Relaxed structures from a DFT study of interstitial H next to interstitial H in SiC (P63mc)

They can include metastable forms and reference structures, such as a clean host or a free molecule. Learned potentials proposed many of the starting structures, and made any amorphous part.

A periodic cell (C80H2Si80, charge -2), relaxed in DD-r2SCAN (15.1% exact exchange):
162
Lattice="-6.1389 10.6329 0 7.6736 -2.6582 -10.0476 -12.2778 -5.3164 0" pbc="T T T"
Si -3.072 -5.32 -10.041
Si 0.001 -5.315 -10.043
Si -4.603 -2.658 -10.044
Si -1.532 -2.659 -10.043
Si 1.54 -2.662 -10.031
Si -3.066 0.005 -10.043
Si 3.067 -0.003 -10.045
Si -10.754 2.653 -10.022
Si -4.602 2.658 -10.043
Si -1.533 2.668 -10.031
Si 1.534 2.656 -10.042
Si 4.602 2.654 -10.039
C -6.13 -5.304 -8.174
C -3.075 -5.317 -8.159
C -7.675 -2.662 -8.157
C -4.599 -2.654 -8.161
C -1.53 -2.658 -8.161
C 1.556 -2.669 -8.158
C 4.599 -2.602 -8.212
C -9.198 -0.001 -8.166
C -6.139 -0.003 -8.165
C -3.067 0.006 -8.161
C -0.004 0.005 -8.173
C 3.065 0.005 -8.168
C -4.611 2.649 -8.161
C 1.539 2.649 -8.161
C -7.681 2.656 -8.164
C -1.535 2.689 -8.153
C -6.15 5.319 -8.161
C -3.122 5.283 -8.22
C 0.053 5.286 -8.21
C -10.773 2.644 -8.146
Si 4.609 -0.873 -7.552
Si -4.614 -6.22 -7.535
Si -6.136 -3.543 -7.535
Si -3.066 -3.545 -7.533
Si 0.021 -3.538 -7.524
Si -7.674 -0.887 -7.536
Si -4.602 -0.881 -7.537
Si -1.532 -0.883 -7.537
Si 1.531 -0.896 -7.542
Si -9.23 1.774 -7.537
Si -6.146 1.769 -7.538
Si -3.058 1.789 -7.536
Si -0.013 1.785 -7.538
Si 3.064 1.762 -7.52
Si -7.679 4.43 -7.537
Si -4.615 4.426 -7.547
Si 1.544 4.424 -7.546
Si -1.535 4.548 -7.509
Si -2.982 7.028 -7.517
Si -0.106 7.031 -7.495
H -1.531 6.193 -6.942
C -7.639 -6.181 -5.681
C 1.495 -0.867 -5.674
C -4.611 4.423 -5.65
C -9.212 -3.566 -5.636
C -6.136 -3.539 -5.645
C -3.069 -3.542 -5.644
C -10.745 -0.889 -5.648
C -7.677 -0.89 -5.645
C -4.607 -0.884 -5.647
C -1.543 -0.884 -5.647
C -12.282 1.788 -5.607
C -9.211 1.772 -5.642
C -6.143 1.769 -5.647
C -3.073 1.771 -5.643
C -0.006 1.774 -5.645
C -10.738 4.434 -5.643
C -7.673 4.431 -5.646
C -1.537 4.409 -5.617
C -6.13 7.097 -5.638
C -3.091 7.055 -5.649
Si -6.137 -5.316 -5.033
Si -7.686 -2.671 -5.028
Si -4.605 -2.657 -5.026
Si -1.524 -2.659 -5.027
Si 3.068 -0.08 -4.991
Si -12.284 0.011 -5.017
Si -9.215 -0.002 -5.028
Si -6.145 -0.002 -5.029
Si -3.072 0.001 -5.026
Si -0.004 0.005 -5.033
Si 1.539 2.65 -5.028
Si -10.752 2.659 -5.019
Si -7.677 2.658 -5.027
Si -4.607 2.659 -5.029
Si -1.534 2.655 -5.018
Si -9.207 5.316 -5.029
Si -6.134 5.327 -5.029
Si -3.071 5.311 -5.022
Si -4.554 8.01 -4.99
Si -1.596 8.007 -4.988
H -3.068 8.871 -4.365
C -9.211 -5.264 -3.101
C -10.748 -2.654 -3.138
C -7.672 -2.652 -3.142
C -4.608 -2.658 -3.143
C -12.273 -0.007 -3.129
C -9.209 -0.001 -3.14
C -6.141 0.002 -3.147
C -3.072 -0.001 -3.143
C 0 0 -3.144
C -13.772 2.636 -3.098
C -10.73 2.662 -3.13
C -7.672 2.656 -3.14
C -4.605 2.658 -3.144
C -1.536 2.653 -3.132
C -12.281 5.315 -3.141
C -9.207 5.316 -3.146
C -6.142 5.308 -3.142
C -3.073 5.315 -3.13
C -7.682 7.975 -3.141
C -4.65 7.952 -3.102
Si -15.349 3.546 -2.598
Si -10.746 -4.422 -2.499
Si -7.675 -4.421 -2.502
Si -12.277 -1.773 -2.511
Si -9.211 -1.774 -2.512
Si -6.143 -1.768 -2.517
Si -3.072 -1.774 -2.512
Si -13.805 0.881 -2.5
Si -10.743 0.888 -2.508
Si -7.674 0.884 -2.51
Si -4.607 0.887 -2.515
Si -1.53 0.883 -2.511
Si -12.269 3.539 -2.501
Si -9.204 3.546 -2.508
Si -6.139 3.542 -2.513
Si -3.069 3.544 -2.509
Si -10.745 6.197 -2.517
Si -7.673 6.2 -2.515
Si -4.613 6.199 -2.5
Si -6.146 8.859 -2.503
C -10.753 -4.431 -0.609
C -12.275 -1.771 -0.621
C -9.21 -1.773 -0.62
C -6.145 -1.769 -0.634
C -13.813 0.879 -0.61
C -10.74 0.888 -0.617
C -7.672 0.885 -0.622
C -4.61 0.888 -0.635
C -1.531 0.887 -0.63
C -15.346 3.544 -0.642
C -12.273 3.546 -0.612
C -6.139 3.543 -0.625
C -3.07 3.541 -0.62
C -9.206 3.55 -0.62
C -13.808 6.205 -0.612
C -10.742 6.195 -0.635
C -7.672 6.197 -0.632
C -4.604 6.196 -0.611
C -9.209 8.859 -0.626
C -6.139 8.867 -0.622
Si -3.071 0.01 -0.009
Si -16.874 2.665 -0.008
Si -13.822 2.663 -0.01
Si -7.676 2.66 0
Si -1.531 2.657 -0.002
Si -15.351 5.306 -0.007
Si -10.754 7.966 -0.015
Si -7.663 7.969 -0.008

A periodic cell (C80H2Si80, charge +2), relaxed in r2SCAN:
162
Lattice="-6.1558 10.6621 0 7.6947 -2.6655 -10.0771 -12.3115 -5.3311 0" pbc="T T T"
Si -3.082 0.001 -10.069
Si 0.004 0.002 -10.07
Si -4.622 2.662 -10.06
Si -1.54 2.665 -10.062
Si 1.542 2.665 -10.067
Si -3.078 5.338 -10.06
Si -0.002 5.331 -10.07
C -6.191 -5.323 -8.218
C -7.699 -2.664 -8.191
C 1.54 -2.662 -8.19
C 4.613 -2.665 -8.187
C -4.642 -2.641 -8.219
C -1.517 -2.638 -8.217
C -9.237 -0.002 -8.19
C -6.163 0.003 -8.19
C -3.081 0.002 -8.182
C 0.005 0.007 -8.184
C 3.07 0.003 -8.19
C -10.786 2.632 -8.216
C -7.697 2.659 -8.178
C -4.621 2.663 -8.175
C -1.539 2.665 -8.178
C 1.541 2.666 -8.182
C -6.147 5.336 -8.18
C -3.076 5.337 -8.177
C -0.003 5.325 -8.184
C -3.094 -5.321 -8.052
Si -4.745 -6.291 -7.633
Si -6.169 -3.548 -7.567
Si 0.01 -3.535 -7.563
Si -3.08 -3.41 -7.634
Si -7.699 -0.891 -7.557
Si -4.626 -0.871 -7.557
Si -1.531 -0.863 -7.556
Si 1.537 -0.883 -7.554
Si 4.591 -0.89 -7.558
Si -9.247 1.76 -7.562
Si -6.145 1.764 -7.552
Si 0.003 1.781 -7.55
Si 3.074 1.777 -7.554
Si -7.638 4.412 -7.647
Si -4.596 4.436 -7.552
Si -1.538 4.439 -7.551
Si 1.536 4.438 -7.554
Si -3.079 7.111 -7.552
Si -0.02 7.089 -7.556
Si -3.075 1.777 -7.549
Si -9.308 5.371 -5.963
C -7.694 -6.216 -5.661
C -9.233 -3.554 -5.659
C -6.154 -3.556 -5.669
C -3.073 -3.499 -5.74
C -10.774 -0.892 -5.659
C -7.694 -0.892 -5.662
C -4.614 -0.897 -5.662
C -1.535 -0.891 -5.661
C 1.541 -0.885 -5.66
C -12.31 1.776 -5.66
C -9.238 1.766 -5.669
C -6.145 1.762 -5.662
C -3.076 1.774 -5.657
C 0 1.776 -5.657
C -10.822 4.41 -5.739
C -4.6 4.437 -5.663
C -1.535 4.441 -5.659
C -6.149 7.115 -5.671
C -3.075 7.111 -5.66
C -7.661 4.421 -5.632
Si -9.235 -5.327 -5.033
Si -6.168 -5.32 -5.035
Si -7.7 -2.667 -5.036
Si -4.631 -2.666 -5.034
Si -1.523 -2.66 -5.038
Si -9.237 -0.02 -5.034
Si -6.151 -0.017 -5.033
Si -3.075 -0.003 -5.034
Si 0.005 0.003 -5.034
Si -10.771 2.649 -5.038
Si -7.688 2.571 -5.029
Si -13.848 2.668 -5.035
Si -4.606 2.658 -5.03
Si -1.535 2.664 -5.033
Si 1.538 2.662 -5.036
Si -3.059 5.335 -5.035
Si 0.001 5.326 -5.034
Si -6.067 5.371 -5.03
Si -4.601 8.009 -5.035
H -8.097 4.695 -4.645
H -9.454 5.451 -4.022
C -10.774 2.67 -3.156
C -7.697 2.664 -3.156
C -6.157 5.333 -3.156
C -3.078 5.332 -3.152
C -7.7 7.993 -3.157
C -4.616 7.996 -3.15
C -9.235 -5.33 -3.142
C -10.773 -2.667 -3.143
C -7.694 -2.667 -3.143
C -4.612 -2.677 -3.148
C -12.313 -0.002 -3.145
C -9.233 -0.004 -3.145
C -6.152 -0.004 -3.149
C -3.078 -0.004 -3.149
C 0.002 0 -3.144
C -13.85 2.668 -3.148
C -4.617 2.663 -3.149
C -1.538 2.665 -3.144
C -12.302 5.331 -3.148
C -9.244 5.334 -2.962
Si -10.773 -4.44 -2.517
Si -7.696 -4.445 -2.518
Si -12.311 -1.78 -2.519
Si -9.236 -1.782 -2.516
Si -6.154 -1.778 -2.517
Si -3.078 -1.777 -2.514
Si -13.853 0.891 -2.523
Si -10.775 0.886 -2.524
Si -7.689 0.88 -2.518
Si -4.613 0.886 -2.517
Si -1.541 0.886 -2.522
Si -9.243 3.524 -2.481
Si -15.389 3.554 -2.518
Si -12.314 3.554 -2.515
Si -6.149 3.55 -2.517
Si -3.078 3.556 -2.522
Si -7.674 6.24 -2.482
Si -4.608 6.222 -2.515
Si -6.154 8.884 -2.524
Si -10.803 6.236 -2.447
C -10.776 -4.437 -0.601
C -12.314 -1.776 -0.606
C -9.239 -1.778 -0.601
C -6.155 -1.775 -0.619
C -13.859 0.894 -0.632
C -10.774 0.894 -0.63
C -7.687 0.894 -0.631
C -4.616 0.889 -0.624
C -1.543 0.886 -0.629
C -9.234 3.546 -0.603
C -15.393 3.555 -0.621
C -12.311 3.556 -0.62
C -6.158 3.557 -0.626
C -3.086 3.559 -0.633
C -13.851 6.218 -0.619
C -10.787 6.227 -0.579
C -7.689 6.221 -0.604
C -4.619 6.219 -0.624
C -9.235 8.882 -0.62
C -6.159 8.877 -0.633
Si -10.782 -2.661 -0.014
Si -7.687 -2.667 -0.012
Si -12.324 0.016 -0.025
Si -9.226 0.018 -0.023
Si -6.152 0.005 -0.002
Si -3.082 -0.002 -0.001
Si -0.013 -0.016 -0.024
Si -13.853 2.667 -0.003
Si -4.621 2.666 -0.003
Si -1.561 2.666 -0.024
Si -15.388 5.326 -0.012
Si -3.083 5.332 -0.005
Si -4.621 7.993 -0.003

A periodic cell (C80H2Si80), relaxed in r2SCAN:
162
Lattice="-6.1558 10.6621 0 7.6947 -2.6655 -10.0771 -12.3115 -5.3311 0" pbc="T T T"
Si 0.001 -5.33 -10.075
Si -3.077 -0.001 -10.075
Si -4.618 2.665 -10.075
Si -3.078 5.33 -10.076
C -6.18 -5.344 -8.204
C -3.057 -5.343 -8.203
C -7.712 -2.656 -8.195
C -1.522 -2.655 -8.194
C 1.542 -2.664 -8.188
C 4.615 -2.671 -8.188
C -4.619 -2.638 -8.203
C -9.236 -0.001 -8.189
C -6.16 0.004 -8.187
C -3.076 0.005 -8.187
C 0 0.004 -8.188
C 3.072 0.002 -8.188
C -10.773 2.647 -8.195
C -7.694 2.662 -8.188
C -4.618 2.666 -8.187
C -1.54 2.667 -8.188
C 1.535 2.667 -8.188
C -6.15 5.332 -8.187
C -3.077 5.33 -8.188
C -0.002 5.328 -8.188
Si -4.619 -6.254 -7.566
Si 0.006 -3.552 -7.557
Si -6.186 -3.537 -7.566
Si -3.05 -3.536 -7.566
Si -7.7 -0.885 -7.557
Si -4.619 -0.879 -7.562
Si -1.537 -0.882 -7.557
Si 1.536 -0.887 -7.557
Si 4.607 -0.893 -7.562
Si -9.233 1.773 -7.557
Si -6.158 1.777 -7.557
Si -3.078 1.779 -7.557
Si -0.002 1.779 -7.557
Si 3.07 1.779 -7.557
Si -7.687 4.439 -7.561
Si -4.615 4.442 -7.557
Si -1.54 4.442 -7.557
Si 1.537 4.442 -7.557
Si -3.078 7.106 -7.557
Si -0.003 7.102 -7.557
H -4.615 -4.449 -7.194
H -4.621 -4.43 -6.45
C -7.705 -6.224 -5.664
C -9.24 -3.553 -5.661
C -10.775 -0.888 -5.662
C -7.698 -0.886 -5.661
C -4.618 -0.878 -5.664
C -1.539 -0.884 -5.661
C 1.536 -0.888 -5.663
C -12.314 1.773 -5.661
C -9.234 1.775 -5.661
C -6.157 1.778 -5.662
C -3.079 1.78 -5.662
C -0.003 1.779 -5.662
C -7.688 4.439 -5.664
C -4.616 4.442 -5.662
C -1.54 4.442 -5.662
C -6.153 7.109 -5.661
C -3.079 7.107 -5.663
C -6.179 -3.541 -5.649
C -3.057 -3.54 -5.649
C -10.775 4.416 -5.649
Si -6.175 -5.342 -5.026
Si -7.708 -2.658 -5.027
Si -1.527 -2.658 -5.027
Si -4.618 -2.643 -5.026
Si -9.235 0 -5.038
Si -6.158 0.003 -5.038
Si -3.077 0.004 -5.038
Si 0 0.003 -5.039
Si 3.073 0 -5.039
Si -10.774 2.652 -5.027
Si -7.694 2.664 -5.039
Si -4.618 2.666 -5.039
Si -1.54 2.667 -5.038
Si 1.535 2.667 -5.037
Si -9.217 5.321 -5.027
Si -6.153 5.331 -5.039
Si -3.078 5.33 -5.039
Si -0.002 5.329 -5.037
Si -4.615 7.997 -5.039
Si -1.541 7.993 -5.039
C 0 -0.001 -3.151
C -4.618 2.665 -3.15
C -6.156 5.331 -3.15
C -3.079 5.331 -3.152
C -4.616 7.997 -3.15
C -9.234 -5.331 -3.15
C -10.774 -2.665 -3.148
C -7.699 -2.664 -3.142
C -4.617 -2.663 -3.143
C -12.313 -0.001 -3.148
C -9.234 0 -3.149
C -6.156 0 -3.149
C -3.078 0 -3.15
C -13.851 2.665 -3.15
C -10.774 2.66 -3.142
C -7.696 2.665 -3.15
C -1.54 2.665 -3.149
C -12.315 5.329 -3.143
C -9.232 5.329 -3.144
C -7.691 7.998 -3.142
Si -10.773 -4.444 -2.519
Si -7.698 -4.442 -2.514
Si -12.313 -1.778 -2.516
Si -9.235 -1.776 -2.515
Si -6.158 -1.776 -2.514
Si -3.075 -1.776 -2.515
Si -13.852 0.887 -2.52
Si -10.772 0.885 -2.515
Si -7.694 0.888 -2.519
Si -4.616 0.888 -2.518
Si -1.539 0.887 -2.52
Si -12.312 3.55 -2.514
Si -15.389 3.553 -2.518
Si -9.233 3.55 -2.515
Si -6.156 3.554 -2.519
Si -3.079 3.554 -2.52
Si -10.773 6.219 -2.518
Si -7.692 6.22 -2.515
Si -4.617 6.22 -2.52
Si -6.153 8.885 -2.516
C -10.773 -4.446 -0.627
C -12.312 -1.777 -0.621
C -9.231 -1.776 -0.624
C -6.155 -1.777 -0.621
C -13.853 0.889 -0.627
C -10.769 0.888 -0.624
C -7.691 0.89 -0.625
C -4.615 0.889 -0.623
C -1.538 0.885 -0.627
C -15.39 3.554 -0.624
C -12.312 3.553 -0.621
C -9.233 3.554 -0.622
C -6.156 3.555 -0.624
C -3.081 3.556 -0.628
C -13.851 6.219 -0.621
C -10.773 6.219 -0.623
C -7.695 6.219 -0.622
C -4.619 6.221 -0.627
C -9.233 8.884 -0.622
C -6.155 8.883 -0.624
Si -10.769 -2.668 -0.004
Si -12.312 0.005 -0.004
Si -9.23 0.002 -0.003
Si -6.154 0.001 0.001
Si -3.077 -0.001 0
Si -13.853 2.665 0.001
Si -7.694 2.666 0.001
Si -4.618 2.666 -0.001
Si -1.545 2.662 -0.005
Si -15.391 5.33 0.001
Si -9.234 5.331 0.001
Si -6.157 5.331 0
Si -3.082 5.333 -0.006
Si -7.694 7.996 0.001
Si -4.617 7.996 0
Si -6.156 10.658 -0.005

A periodic cell (C80H2Si80, charge -2), relaxed in r2SCAN:
162
Lattice="-6.1558 10.6621 0 7.6947 -2.6655 -10.0771 -12.3115 -5.3311 0" pbc="T T T"
Si -3.081 -5.335 -10.071
Si 0.001 -5.33 -10.072
Si -4.616 -2.665 -10.073
Si -1.536 -2.666 -10.072
Si 1.544 -2.669 -10.061
Si -3.075 0.005 -10.072
Si 3.076 -0.003 -10.074
Si -10.783 2.661 -10.051
Si -4.614 2.666 -10.072
Si -1.537 2.675 -10.06
Si 1.538 2.664 -10.071
Si 4.615 2.661 -10.068
C -6.147 -5.319 -8.199
C -3.084 -5.332 -8.184
C -7.696 -2.669 -8.181
C -4.612 -2.661 -8.185
C -1.535 -2.666 -8.185
C 1.559 -2.676 -8.182
C 4.612 -2.609 -8.236
C -9.224 -0.001 -8.19
C -6.156 -0.003 -8.189
C -3.075 0.006 -8.185
C -0.004 0.005 -8.197
C 3.073 0.005 -8.192
C -10.802 2.652 -8.17
C -7.702 2.664 -8.188
C -4.624 2.657 -8.185
C -1.539 2.696 -8.178
C 1.543 2.657 -8.185
C -6.167 5.333 -8.186
C -3.131 5.298 -8.244
C 0.053 5.301 -8.234
Si -4.627 -6.237 -7.558
Si -6.153 -3.553 -7.557
Si -3.074 -3.555 -7.555
Si -7.696 -0.89 -7.558
Si -4.615 -0.883 -7.56
Si -1.536 -0.886 -7.559
Si 1.535 -0.899 -7.564
Si 4.622 -0.876 -7.574
Si -9.255 1.779 -7.559
Si -6.163 1.773 -7.561
Si -3.067 1.794 -7.558
Si -0.013 1.79 -7.56
Si -7.7 4.442 -7.559
Si -4.628 4.438 -7.569
Si 1.548 4.436 -7.568
Si 0.02 -3.548 -7.546
Si 3.072 1.767 -7.542
Si -1.539 4.559 -7.531
Si -2.991 7.048 -7.54
Si -0.106 7.05 -7.518
H -1.535 6.211 -6.967
C -7.661 -6.198 -5.698
C -9.238 -3.575 -5.653
C -3.077 -3.552 -5.661
C -6.153 -3.549 -5.662
C -10.775 -0.891 -5.665
C -7.699 -0.893 -5.662
C -4.62 -0.887 -5.664
C -1.547 -0.887 -5.663
C 1.499 -0.87 -5.691
C -9.236 1.777 -5.659
C -6.16 1.774 -5.664
C -3.081 1.776 -5.66
C -0.006 1.779 -5.662
C -10.768 4.446 -5.66
C -7.694 4.443 -5.663
C -4.624 4.435 -5.667
C -6.148 7.116 -5.655
C -3.099 7.075 -5.666
C -12.316 1.792 -5.624
C -1.541 4.421 -5.633
Si -6.154 -5.331 -5.047
Si -7.707 -2.678 -5.042
Si -4.617 -2.664 -5.04
Si -1.528 -2.667 -5.041
Si 3.076 -0.078 -5.006
Si -12.318 0.01 -5.031
Si -9.24 -0.002 -5.043
Si -6.162 -0.002 -5.043
Si -3.08 0 -5.041
Si -0.004 0.005 -5.047
Si -10.782 2.666 -5.033
Si -7.699 2.665 -5.041
Si -4.62 2.666 -5.044
Si -1.538 2.662 -5.033
Si 1.543 2.657 -5.043
Si -9.233 5.33 -5.043
Si -6.151 5.342 -5.044
Si -3.08 5.326 -5.036
Si -4.568 8.031 -5.005
Si -1.6 8.029 -5.002
H -3.076 8.896 -4.376
C -7.693 -2.66 -3.151
C -4.621 -2.666 -3.152
C -6.157 0.002 -3.157
C -3.08 -0.001 -3.152
C 0 0 -3.153
C -4.617 2.665 -3.153
C -12.316 5.329 -3.151
C -9.233 5.33 -3.156
C -6.159 5.323 -3.152
C -7.703 7.997 -3.151
C -9.236 -5.279 -3.11
C -10.778 -2.662 -3.148
C -12.307 -0.007 -3.138
C -9.235 -0.001 -3.149
C -13.809 2.643 -3.107
C -10.759 2.669 -3.14
C -7.693 2.663 -3.15
C -1.54 2.66 -3.142
C -3.082 5.33 -3.14
C -4.663 7.973 -3.111
Si -15.391 3.556 -2.605
Si -10.775 -4.435 -2.506
Si -7.696 -4.434 -2.509
Si -12.31 -1.778 -2.518
Si -9.236 -1.779 -2.519
Si -6.16 -1.773 -2.524
Si -3.081 -1.779 -2.519
Si -13.843 0.884 -2.508
Si -10.772 0.89 -2.516
Si -7.695 0.887 -2.518
Si -4.619 0.889 -2.523
Si -1.534 0.885 -2.518
Si -12.303 3.548 -2.508
Si -9.23 3.556 -2.516
Si -6.156 3.552 -2.521
Si -3.077 3.554 -2.517
Si -10.774 6.213 -2.524
Si -7.694 6.217 -2.523
Si -4.626 6.216 -2.508
Si -6.163 8.883 -2.51
C -10.782 -4.443 -0.611
C -12.309 -1.775 -0.623
C -9.236 -1.778 -0.622
C -6.161 -1.773 -0.636
C -13.851 0.882 -0.612
C -10.77 0.891 -0.619
C -7.693 0.888 -0.624
C -4.622 0.89 -0.636
C -1.535 0.889 -0.631
C -15.388 3.554 -0.644
C -12.307 3.556 -0.614
C -9.232 3.56 -0.622
C -6.156 3.553 -0.627
C -3.078 3.551 -0.622
C -13.846 6.222 -0.614
C -10.771 6.212 -0.637
C -7.693 6.214 -0.634
C -4.617 6.214 -0.613
C -9.234 8.884 -0.627
C -6.155 8.891 -0.624
Si -3.079 0.01 -0.009
Si -16.92 2.673 -0.008
Si -13.86 2.67 -0.009
Si -7.697 2.668 0.001
Si -1.536 2.664 -0.002
Si -15.393 5.321 -0.007
Si -10.784 7.988 -0.015
Si -7.683 7.991 -0.007
